Relaxed surfaces of ZnGaSnSb3 (Cm)

Miller indices refer to the conventional cell with roughly a = 14.6 Å, b = 4.4 Å, c = 6.2 Å, beta = 115.2°. A slab's termination, or an adsorbate's site, needn't be the most stable one. Unless it was free, the lattice is the bulk crystal's, which may come from another functional.

A (311) slab (5 Ga, 15 Sb, 5 Sn and 5 Zn atoms), relaxed in r2SCAN+rVV10 with the first 12 atoms held:
30
Lattice="7.6187 0 0 1.2925 9.7637 0 0 0 26.3489" pbc="T T F"
Sb 5.167 8.163 10.938
Ga 1.274 4.827 11.212
Sb 6.394 4.205 11.91
Sn 2.568 0.64 12.006
Sb 7.467 0.055 12.511
Zn 5.017 6.297 12.742
Sb 2.618 5.516 13.371
Ga 6.343 2.18 13.645
Sb 3.845 1.558 14.343
Sn 1.312 7.757 14.439
Sb 6.21 7.172 14.944
Zn 2.467 3.65 15.175
Sb 4.935 5.189 7.475
Sn 7.747 4.943 7.823
Sb 6.109 0.901 8.12
Zn 0.616 2.256 8.376
Ga 3.862 6.903 9.124
Sb 1.258 6.917 9.449
Sn 5.208 3.182 9.52
Sb 2.475 2.71 10.107
Zn 7.555 9.136 10.237
Sb 7.608 2.937 15.871
Ga 5.312 9.317 16.132
Sb 2.745 8.798 16.659
Sn 6.138 5.173 16.917
Zn 7.121 0.738 17.201
Sb 3.523 4.279 17.565
Ga 2.142 6.476 17.744
Sb 6.479 9.428 18.514
Sb 7.429 6.709 18.965

A (31-2) slab (5 Ga, 15 Sb, 5 Sn and 5 Zn atoms), relaxed in r2SCAN+rVV10 with the first 10 atoms held:
30
Lattice="7.6288 0 0 2.5485 9.5135 0 0 0 26.1465" pbc="T T F"
Zn 5.017 6.819 11.372
Sb 3.762 9.091 11.525
Sb 7.532 7.206 12.127
Sn 1.282 4.743 12.298
Ga 5.117 2.747 13.086
Sb 3.949 5.145 13.111
Zn 1.196 0.709 13.866
Sb 7.57 2.981 14.019
Sb 3.71 1.096 14.621
Sn 7.638 8.147 14.792
Sn 6.137 7.617 6.802
Sb 1.396 0.072 7.145
Sb 9.191 8.128 8.013
Ga 2.633 5.845 8.677
Sb 5.201 5.852 8.849
Zn 6.276 3.579 9.331
Sn 2.451 1.176 9.605
Sb 1.247 3.786 9.589
Sb 5.118 1.646 10.576
Ga 8.976 8.829 10.592
Sb 2.706 8.467 15.546
Ga 3.76 5.987 15.646
Sb 6.332 6.203 16.378
Zn 7.795 3.922 16.522
Sn 3.873 2.202 17.246
Sb 2.498 4.634 17.483
Ga 0.287 0.535 17.662
Zn 5.799 8.073 17.989
Sb 6.439 2.518 18.348
Sb 2.455 0.616 19.167

A (11-1) slab (4 Ga, 12 Sb, 4 Sn and 4 Zn atoms), relaxed in r2SCAN+rVV10 with the first 12 atoms held:
24
Lattice="7.6187 0 0 -3.8064 6.6079 0 0 0 26.0654" pbc="T T F"
Zn 1.204 6.567 10.735
Sn 1.306 2.197 10.808
Ga -2.538 4.446 10.783
Sb 6.204 2.174 11.581
Sb 2.582 4.539 11.713
Sb -1.194 6.502 11.735
Zn -1.345 6.568 14.33
Sn -1.244 2.198 14.403
Ga 2.531 4.447 14.378
Sb 3.655 2.175 15.176
Sb 0.033 4.54 15.308
Sb -3.744 6.504 15.33
Sn 3.838 2.256 6.537
Zn 7.576 0.011 7.751
Ga -0.013 4.497 7.753
Sb 1.288 2.24 7.944
Sb 5.036 0.116 8.07
Sb 5.031 4.388 8.105
Sn 3.305 2.78 17.945
Ga -0.291 5.066 17.921
Sb -3.044 5.395 17.982
Zn 6.952 0.96 18.577
Sb 4.485 0.557 19.239
Sb 0.777 3.009 19.22

A (112) slab (5 Ga, 15 Sb, 5 Sn and 5 Zn atoms), relaxed in r2SCAN+rVV10 with the first 6 atoms held:
30
Lattice="7.6258 0 0 -0.0178 10.785 0 0 0 23.3256" pbc="T T F"
Sb 6.395 6.4 11.541
Zn 3.816 0.056 11.601
Sb 3.684 2.651 11.692
Sn 6.331 3.578 11.708
Ga 1.299 7.198 11.7
Sb 1.353 9.864 11.784
Sb 6.112 6.341 6.903
Sb 3.596 2.824 7.057
Sb 1.196 10.043 7.051
Zn 5.889 3.868 7.723
Sn 0.875 7.327 7.769
Ga 3.523 0.35 7.857
Sb 0.064 2.846 9.345
Zn 5.185 7.157 9.267
Ga 2.646 3.558 9.421
Sn 7.596 0.024 9.504
Sb 4.97 9.77 9.512
Sb 2.687 6.238 9.582
Sb 5.166 9.985 13.715
Ga 0.086 0.004 13.95
Zn 2.649 3.605 13.911
Sb 2.405 6.23 13.91
Sn 5.057 7.161 13.947
Sb 0.147 2.673 13.971
Ga 6.018 3.863 15.535
Sn 3.489 0.323 15.62
Zn 0.885 7.52 15.569
Sb 3.699 2.975 16.343
Sb 6.27 6.363 16.343
Sb 1.011 10.024 16.329

A (51-1) slab (5 Ga, 15 Sb, 5 Sn and 5 Zn atoms), relaxed in r2SCAN+rVV10 with the first 12 atoms held:
30
Lattice="7.6187 0 0 -1.2867 9.7668 0 0 0 26.3315" pbc="T T F"
Sb 5.132 3.761 10.892
Zn 1.204 7.061 11.17
Sb 6.424 7.753 11.895
Sn 3.855 1.51 12.005
Sb 1.135 2.062 12.545
Ga 5.08 5.661 12.764
Sb 2.582 6.408 13.325
Zn 6.273 9.708 13.602
Sb 5.161 0.634 14.327
Sn 1.306 4.157 14.437
Sb 6.204 4.71 14.977
Ga 2.531 8.308 15.196
Sb 4.871 6.74 7.32
Sn 0.025 6.812 7.745
Sb 7.412 1.208 8.245
Ga 0.522 9.358 8.465
Zn 3.938 4.989 8.97
Sb 1.37 5.048 9.431
Sn 5.146 8.576 9.481
Sb 2.451 9.169 10.179
Ga -0.004 2.917 10.289
Sb -0.035 8.948 15.796
Zn 5.291 2.536 16.122
Sb 2.785 3.241 16.657
Sn 6.175 6.71 16.972
Ga 0.904 1.455 17.132
Sb 3.541 7.635 17.553
Zn 2.069 5.497 17.819
Sb 6.515 2.409 18.456
Sb -0.23 5.138 19.015

A (100) slab (2 Ga, 6 Sb, 2 Sn and 2 Zn atoms), relaxed in r2SCAN+rVV10 with the first 4 atoms held:
12
Lattice="4.4072 0 0 0 6.2146 0 0 0 25.5327" pbc="T T F"
Ga 2.204 3.125 11.692
Sb 0 1.625 11.785
Sb 2.204 4.772 13.748
Zn 0 6.15 13.813
Sb 0 1.392 6.921
Zn 2.204 2.568 7.673
Sn 0 0.103 9.376
Sb 2.204 4.528 9.448
Sb 0 1.46 16.001
Sn 2.204 3.231 16.098
Ga 0 5.856 17.856
Sb 2.204 4.578 18.627

A (20-1) slab (6 Ga, 18 Sb, 6 Sn and 6 Zn atoms), relaxed in r2SCAN+rVV10 with the first 16 atoms held:
36
Lattice="7.6288 0 0 -2.5461 8.4387 0 0 0 29.929" pbc="T T F"
Sb 5.142 1.551 11.544
Sb 3.869 5.771 11.544
Zn 3.887 3.474 12.763
Zn 2.614 7.694 12.763
Sb 1.373 2.716 13.143
Sb 0.1 6.935 13.143
Sn 1.266 0.382 14.737
Sn -0.007 4.601 14.737
Sb 4.955 3.797 15.155
Sb 3.682 8.016 15.155
Ga 5.06 1.527 16.551
Ga 3.787 5.746 16.551
Sb 2.608 0.787 17.166
Sb 1.335 5.006 17.166
Zn 1.353 2.71 18.385
Zn 0.08 6.929 18.385
Sb 3.564 3.4 7.158
Sb 2.294 7.588 7.156
Zn 5.844 4.059 7.965
Zn 4.569 8.246 7.972
Sn 3.942 1.195 8.975
Sn 2.66 5.413 8.99
Sb 1.285 0.366 9.643
Sb 0.011 4.583 9.653
Ga -0.039 2.262 10.978
Ga -1.313 6.492 10.977
Sb 6.488 1.86 18.747
Sb 5.195 6.239 18.799
Sn 5.254 3.832 20.31
Sn 3.728 8.092 20.552
Sb 2.531 3.16 20.711
Sb 0.913 7.353 20.888
Ga 1.82 0.837 21.66
Ga 0.831 4.858 21.746
Sb 6.457 3.623 22.921
Sb 7.246 0.884 23.058

A (20-1) slab (6 Ga, 18 Sb, 6 Sn and 6 Zn atoms), relaxed in r2SCAN+rVV10 with the first 16 atoms held:
36
Lattice="7.6288 0 0 -2.5461 8.4387 0 0 0 29.929" pbc="T T F"
Sb 5.142 1.551 11.544
Sb 3.869 5.771 11.544
Zn 3.887 3.474 12.763
Zn 2.614 7.694 12.763
Sb 1.373 2.716 13.143
Sb 0.1 6.935 13.143
Sn 1.266 0.382 14.737
Sn -0.007 4.601 14.737
Sb 4.955 3.797 15.155
Sb 3.682 8.016 15.155
Ga 5.06 1.527 16.551
Ga 3.787 5.746 16.551
Sb 2.608 0.787 17.166
Sb 1.335 5.006 17.166
Zn 1.353 2.71 18.385
Zn 0.08 6.929 18.385
Sb 2.318 7.583 7.137
Sb 3.584 3.376 7.15
Zn 5.844 4.069 7.977
Zn 4.577 8.271 7.968
Sn 3.952 1.175 8.973
Sn 2.669 5.401 8.981
Sb 1.281 0.393 9.649
Sb 0.005 4.611 9.661
Ga -0.05 2.289 10.983
Ga -1.324 6.517 10.982
Sb 6.486 1.819 18.775
Sb 5.196 6.255 18.76
Sn 5.268 3.86 20.264
Sb 2.528 3.259 20.7
Sn 3.769 8.079 20.651
Sb 0.897 7.496 20.867
Ga 1.799 0.963 21.72
Ga 0.832 5.002 21.701
Sb 6.457 3.801 22.885
Sb 7.237 1.068 23.116

A (51-2) slab (5 Ga, 15 Sb, 5 Sn and 5 Zn atoms), relaxed in r2SCAN+rVV10 with the first 6 atoms held:
30
Lattice="7.6288 0 0 0.0119 10.785 0 0 0 23.3065" pbc="T T F"
Sb 4.995 6.397 11.539
Ga 0.034 0.005 11.628
Sb 0.14 2.67 11.62
Zn 2.481 7.243 11.61
Sn 5.102 3.574 11.682
Sb 2.499 9.838 11.767
Sb 0.153 2.797 6.882
Sb 2.663 10.039 6.952
Sb 5.334 6.354 7.115
Zn 0.346 0.349 7.68
Ga 5.585 3.776 7.769
Sn 2.841 7.395 7.819
Zn 1.066 3.499 9.247
Sb 3.678 2.814 9.334
Ga 6.393 7.238 9.422
Sb 6.5 9.885 9.43
Sn 3.819 10.762 9.447
Sb 1.163 6.138 9.588
Sb 6.201 10.01 13.733
Sb 1.366 6.198 13.759
Zn 3.638 0.049 13.917
Ga 1.264 3.527 13.896
Sn 6.359 7.183 13.919
Sb 3.771 2.669 14.001
Zn 5.454 3.923 15.544
Ga 2.895 7.411 15.505
Sn 0.378 0.281 15.57
Sb 0.167 2.956 16.266
Sb 5.184 6.417 16.347
Sb 2.774 9.899 16.318

A (110) slab (8 Ga, 24 Sb, 8 Sn and 8 Zn atoms), relaxed in r2SCAN+rVV10 with the first 22 atoms held:
48
Lattice="7.6258 0 0 -2.5672 11.3531 0 0 0 31.0035" pbc="T T F"
Ga 5.102 4.515 12.04
Ga 0.006 10.192 12.04
Sb 6.213 2.217 12.69
Sb 1.116 7.893 12.69
Sn 1.234 2.79 13.419
Sn 3.764 8.467 13.419
Sb 2.627 0.457 14.16
Sb 5.156 6.133 14.16
Zn 5.072 1.217 14.801
Zn -0.025 6.893 14.801
Sb 1.298 4.702 15.502
Sb 3.828 10.379 15.502
Ga 3.829 5.083 16.221
Ga -1.268 10.759 16.221
Sb 4.939 2.784 16.871
Sb -0.157 8.461 16.871
Sn -0.039 3.358 17.6
Sn 2.49 9.034 17.6
Sb 1.353 1.024 18.341
Sb 3.882 6.701 18.341
Zn 3.798 1.784 18.982
Zn -1.298 7.461 18.982
Sb -1.559 9.858 7.312
Sb 2.236 7.25 8.211
Sb 0.244 1.266 8.301
Ga 0.789 9.414 8.468
Ga 5.658 3.067 8.736
Sn 2.893 2.284 9.131
Sn 4.837 7.98 9.159
Sb 6.343 5.561 9.896
Sb 1.504 11.292 10.144
Zn 1.244 6.37 10.507
Zn 6.612 0.692 10.598
Sb 2.545 4.133 11.288
Sb 5.116 9.765 11.348
Sb 0.042 5.255 19.633
Sb 2.421 10.884 19.728
Ga 7.518 0.02 20.374
Ga 2.529 5.727 20.397
Sb 3.915 3.519 21.008
Sb -1.485 9.094 21.018
Sn 6.618 3.965 21.913
Sn 1.091 9.889 22.111
Zn 2.172 2.211 22.3
Sb 2.25 7.225 22.569
Sb -0.176 1.357 22.689
Zn 5.277 7.349 22.771
Sb -0.262 5.985 23.813

A (010) slab (5 Ga, 15 Sb, 5 Sn and 5 Zn atoms), relaxed in r2SCAN+rVV10:
30
Lattice="6.2146 0 0 0.0072 13.2159 0 0 0 23.0945" pbc="T T F"
Sb 1.577 2.219 6.832
Sb 1.642 6.491 6.848
Sb 1.741 11.095 6.927
Zn 0.352 0.023 7.604
Sn 0.349 8.81 7.616
Ga 0.332 4.365 7.67
Zn 2.854 6.581 9.249
Sn 2.991 2.185 9.268
Sb 4.357 8.783 9.342
Ga 2.961 11.068 9.309
Sb 4.632 13.115 9.312
Sb 4.555 4.542 9.368
Sb 1.27 2.171 11.547
Ga 6.09 4.453 11.547
Sb 1.56 6.494 11.547
Sn 6.161 8.794 11.547
Sb 1.499 11.157 11.547
Zn 5.982 13.181 11.547
Sb 4.555 4.542 13.726
Sn 2.991 2.185 13.827
Zn 2.854 6.581 13.846
Sb 4.357 8.783 13.753
Ga 2.961 11.068 13.786
Sb 4.632 13.115 13.783
Ga 0.332 4.365 15.425
Zn 0.352 0.023 15.49
Sn 0.349 8.81 15.478
Sb 1.642 6.491 16.246
Sb 1.741 11.095 16.168
Sb 1.577 2.219 16.263

A (22-1) slab (5 Ga, 15 Sb, 5 Sn and 5 Zn atoms), relaxed in r2SCAN+rVV10 with the first 10 atoms held:
30
Lattice="7.6258 0 0 -1.2937 11.5677 0 0 0 23.957" pbc="T T F"
Zn 3.796 6.356 10.523
Sb 5.119 4.06 10.662
Sn -0.042 8.323 11.243
Sb 1.351 5.879 11.396
Ga 3.826 10.43 11.906
Sb 4.937 8.051 12.13
Zn 1.267 1.063 12.575
Sb 1.296 10.334 12.714
Sn 5.055 3.03 13.295
Sb 6.447 0.586 13.448
Sn 6.382 7.091 6.924
Sb 0.847 5.175 7.44
Sb 3.362 6.737 7.941
Ga 2.521 9.122 8.513
Sb -0.122 9.226 8.529
Sn 3.78 2.323 8.685
Zn 6.296 11.485 9.064
Sb 3.725 11.302 9.379
Ga 0.014 4.2 9.82
Sb 1.277 1.876 10.061
Ga 0.968 5.24 13.997
Sb 2.346 2.9 14.068
Zn 5.254 7.205 14.662
Sb 6.28 4.8 15.14
Sb 2.638 6.919 15.111
Sn 1.151 9.276 15.355
Ga 4.748 10.784 15.661
Zn 3.027 1.325 15.912
Sb 6.243 8.857 16.506
Sb 2.605 10.912 17.196

A (510) slab (5 Ga, 15 Sb, 5 Sn and 5 Zn atoms), relaxed in r2SCAN+rVV10 with the first 11 atoms held:
30
Lattice="6.2146 0 0 -3.1037 12.8477 0 0 0 25.3555" pbc="T T F"
Zn -0.065 6.776 10.888
Sb 1.625 1.953 11.415
Sn 3.171 9.817 11.674
Sb 4.772 4.853 11.965
Ga 3.125 0.016 12.469
Sb 1.398 7.915 12.787
Zn -0.065 2.996 13.155
Sb -1.479 11.021 13.682
Sn 3.171 6.037 13.94
Sb 4.772 1.073 14.232
Ga 0.021 9.084 14.736
Sn -0.553 4.818 6.947
Sb 2.221 0.407 7.352
Sb 4.257 2.441 8.273
Ga 3.858 6.466 8.324
Zn -0.396 11.098 8.82
Sb 1.418 5.55 9.074
Sn 0.156 0.843 9.322
Sb -1.431 8.719 9.589
Ga 3.043 3.769 10.236
Sb 1.518 11.738 10.494
Sb 1.569 4.036 15.004
Zn 2.971 12.029 15.535
Sb -1.376 7.088 15.968
Sn 3.07 1.995 16.28
Ga -0.339 4.688 16.627
Sb 1.195 10.402 16.736
Zn 2.922 8.62 16.766
Sb 0.94 0.615 17.57
Sb 5.19 2.695 18.161

A (201) slab (4 Ga, 12 Sb, 4 Sn and 4 Zn atoms), relaxed in r2SCAN+rVV10 with the first 12 atoms held:
24
Lattice="4.4072 0 0 2.2036 11.4234 0 0 0 26.1218" pbc="T T F"
Sb 4.407 4.948 10.735
Sb 2.204 9.018 10.827
Sb 2.204 1.232 11
Zn 4.407 10.104 11.677
Ga 4.407 2.509 11.792
Sn 2.204 6.38 11.779
Sb 4.407 10.017 14.33
Sb 4.407 2.664 14.422
Sb 2.204 6.301 14.595
Zn 2.204 3.75 15.272
Sn 4.407 0.025 15.374
Ga 4.407 7.578 15.387
Sb 2.266 3.871 6.965
Sb 2.252 11.405 6.958
Sb 4.507 7.553 7.9
Zn 4.467 4.909 8.054
Ga 2.298 9.015 8.117
Sn 2.248 1.332 8.168
Sb 2.211 4.092 17.938
Sb 4.415 7.653 18.053
Sb 4.417 0.094 18.266
Ga 2.213 1.57 18.356
Zn 2.212 8.892 18.353
Sn 4.414 5.128 19.521

A (201) slab (4 Ga, 12 Sb, 4 Sn and 4 Zn atoms), relaxed in r2SCAN+rVV10 with the first 12 atoms held:
24
Lattice="4.4072 0 0 2.2036 11.4234 0 0 0 26.1218" pbc="T T F"
Sb 4.407 4.948 10.735
Sb 2.204 9.018 10.827
Sb 2.204 1.232 11
Zn 4.407 10.104 11.677
Ga 4.407 2.509 11.792
Sn 2.204 6.38 11.779
Sb 4.407 10.017 14.33
Sb 4.407 2.664 14.422
Sb 2.204 6.301 14.595
Zn 2.204 3.75 15.272
Sn 4.407 0.025 15.374
Ga 4.407 7.578 15.387
Sb 4.412 0.057 6.943
Sb 2.211 3.959 7.026
Sb 4.419 7.633 7.923
Zn 4.414 4.986 8.06
Ga 2.214 9.098 8.1
Sn 2.208 1.395 8.166
Sb 2.205 4.094 17.936
Sb 4.408 7.651 18.055
Sb 4.408 0.092 18.263
Ga 2.204 1.57 18.359
Zn 2.205 8.892 18.353
Sn 4.408 5.127 19.521

A (40-1) slab (4 Ga, 12 Sb, 4 Sn and 4 Zn atoms), relaxed in r2SCAN+rVV10 with the first 12 atoms held:
24
Lattice="4.4072 0 0 2.2036 11.4293 0 0 0 26.0651" pbc="T T F"
Sb 2.204 3.968 10.734
Sb 2.204 11.306 10.733
Sb 4.407 7.603 10.951
Sn 4.407 2.508 11.739
Zn 2.204 6.441 11.694
Ga 4.407 10.136 11.676
Sb 2.204 6.236 14.326
Sb 4.407 10.326 14.327
Sb 4.407 2.533 14.544
Zn 2.204 1.371 15.287
Ga 4.407 5.066 15.269
Sn 2.204 8.867 15.332
Sb 4.39 5.914 6.751
Sb 2.191 9.759 7.005
Ga 2.186 4.748 7.597
Zn 4.397 0.716 8.228
Sb 2.195 2.199 8.234
Sn 4.394 8.376 8.182
Sb 4.405 5.106 17.928
Sb 2.201 1.496 17.983
Sb 2.203 8.965 18.196
Ga 4.404 0.142 18.315
Zn 4.407 7.633 18.306
Sn 2.201 4.033 19.47

A (51-1) slab (5 Ga, 15 Sb, 5 Sn and 5 Zn atoms), relaxed in r2SCAN+rVV10 with the first 12 atoms held:
30
Lattice="7.6187 0 0 -1.2867 9.7668 0 0 0 26.222" pbc="T T F"
Sb 5.161 0.634 11.135
Sn 1.306 4.157 11.245
Sb 6.204 4.71 11.785
Ga 2.531 8.308 12.005
Sb 0.033 9.055 12.565
Zn 5.011 2.588 12.843
Sb 2.612 3.281 13.568
Sn 6.375 6.804 13.677
Sb 3.655 7.357 14.218
Ga 1.268 1.188 14.437
Sb 6.389 1.936 14.998
Zn 2.461 5.236 15.275
Sb 4.878 3.734 7.619
Ga 7.144 2.884 8.23
Sb 6.071 7.923 8.22
Sn 4.018 0.986 8.49
Zn 0.774 7.274 8.831
Ga 5.289 5.718 9.471
Sb 1.414 1.842 9.571
Sb 2.728 6.362 10.192
Zn 6.191 9.453 10.375
Sb -0.029 5.856 16.097
Sn 3.985 9.438 16.127
Sb 2.524 0.136 16.574
Ga 6.154 3.7 16.933
Zn -0.544 8.107 17.337
Sb 3.785 4.739 17.629
Sn 2.162 2.542 17.915
Sb 5.202 9.298 18.691
Sb 7.248 2.315 19.047

A (60-1) slab (5 Ga, 15 Sb, 5 Sn and 5 Zn atoms), relaxed in r2SCAN+rVV10 with the first 12 atoms held:
30
Lattice="4.4072 0 0 2.2036 16.8866 0 0 0 26.3434" pbc="T T F"
Sn 2.204 13.387 11.115
Sb 4.407 1.646 11.429
Zn 2.204 0.353 11.908
Sb 2.204 5.311 12.004
Ga 4.407 3.967 12.676
Sb 4.407 9.308 12.875
Sn 2.204 7.668 13.547
Sb 2.204 12.814 13.861
Zn 4.407 11.52 14.34
Sb 4.407 16.478 14.436
Ga 2.204 15.135 15.108
Sb 4.407 3.589 15.307
Sb 4.407 0.158 7.005
Sb 2.204 3.965 7.762
Ga 4.407 16.146 8.146
Sn 4.407 2.478 8.73
Zn 2.204 6.005 9.398
Sb 2.204 11.155 9.393
Sb 4.407 7.355 9.498
Ga 4.407 9.875 10.219
Sb 4.407 15.027 10.509
Sn 2.204 1.928 16.078
Zn 4.407 5.943 16.333
Sb 2.204 7.248 16.387
Sb 4.407 11.167 17.018
Ga 2.204 9.777 17.062
Sb 2.204 14.74 17.725
Zn 4.407 0.339 18.545
Sb 2.204 1.79 18.839
Sn 4.407 13.366 18.99
